Relaxed crystal structures

In2TiF6 (Fm-3m), relaxed in r2SCAN+rVV10:
{"group": "Fm-3m", "cell": {"a": 8.447}, "sites": [["In", "8c", 0.25, 0.25, 0.25], ["Ti", "4a", 0, 0, 0], ["F", "24e", 0.2217, 0, 0]]}

Ga2SiF6 (Fm-3m), relaxed in r2SCAN+rVV10:
{"group": "Fm-3m", "cell": {"a": 7.989}, "sites": [["Ga", "8c", 0.25, 0.25, 0.25], ["Si", "4a", 0, 0, 0], ["F", "24e", 0.2124, 0, 0]]}

In2SiF6 (C2/m), relaxed in r2SCAN+rVV10:
{"group": "C2/m", "cell": {"a": 9.38, "b": 5.587, "c": 5.147, "beta": 91.38}, "sites": [["In", "4i", 0.3359, 0, 0.6842], ["Si", "2a", 0, 0, 0], ["F", "4i", 0.0994, 0, 0.2767], ["F", "8j", -0.1074, 0.2168, 0.1221]]}
